Relaxed point defects in Ti2V3C4 (C2/m)

Each is one defect in a periodic cell, named by the atoms that it adds and removes. Nearby atoms may have rearranged, and its site needn't be the most stable one. Unless it was free, the lattice is the bulk crystal's, which may come from another functional.

One interstitial Be atom (BeC32Ti16V24), relaxed in r2SCAN with the lattice free:
73
Lattice="3.5311 5.9338 -6.4001 -7.0623 0 12.8002 9.8353 0 -0.0328" pbc="T T T"
V 13.337 5.931 -6.417
C 7.094 5.931 -5.776
V 10.63 5.931 -5.254
C 9.379 4.451 -4.511
C 4.469 5.931 -4.512
Ti 3.178 4.451 -3.908
Ti 8.091 5.931 -3.91
Ti 5.288 2.971 -2.503
Ti 10.19 4.451 -2.519
Ti 5.276 5.931 -2.517
C 8.866 2.989 -1.92
C 3.989 4.451 -1.916
C 8.899 5.931 -1.915
V 7.625 1.487 -1.169
V 2.729 2.979 -1.176
V 7.635 4.471 -1.154
V 2.738 5.931 -1.173
C 6.273 5.931 -0.651
C 1.349 1.488 -0.625
C 6.277 2.968 -0.634
C 1.366 4.448 -0.636
V 4.909 1.477 -0.011
V 0.001 2.964 0.003
V 4.927 4.45 -0.016
V 0.031 5.931 -0.01
C 8.471 1.48 0.609
C 3.559 2.96 0.607
C 8.487 4.44 0.599
C 3.564 5.931 0.611
V 2.202 1.457 1.128
V 7.107 2.949 1.15
V 2.212 4.441 1.142
V 7.13 5.931 1.21
C 5.848 1.477 1.889
C 0.971 2.939 1.893
C 5.827 4.435 1.883
C 0.972 5.931 1.893
Ti -0.353 1.477 2.492
Ti 4.549 2.957 2.476
Ti -0.31 4.419 2.474
Ti 4.541 5.931 2.476
Be -1.765 5.931 3.203
Ti 6.659 1.477 3.881
Ti 1.757 2.957 3.897
Ti 6.616 4.419 3.9
Ti 1.764 5.931 3.898
C 0.457 1.477 4.484
C 5.335 2.939 4.48
C 0.478 4.435 4.49
C 5.333 5.931 4.48
V 4.104 1.457 5.246
V -0.802 2.949 5.224
V 4.093 4.441 5.231
V -0.825 5.931 5.163
C -2.165 1.48 5.764
C 2.746 2.96 5.766
C -2.182 4.44 5.775
C 2.742 5.931 5.762
V 1.396 1.477 6.384
V -3.53 2.964 6.403
V 1.378 4.45 6.389
C 4.956 1.488 6.999
C 0.028 2.968 7.007
C 4.94 4.448 7.01
V -1.319 1.487 7.542
V 3.576 2.979 7.55
V -1.329 4.471 7.528
C 2.296 1.493 8.283
C -2.56 2.989 8.293
Ti -3.841 1.509 8.874
Ti 1.017 2.971 8.876
Ti 3.085 1.509 10.3
C -3.053 1.493 10.89
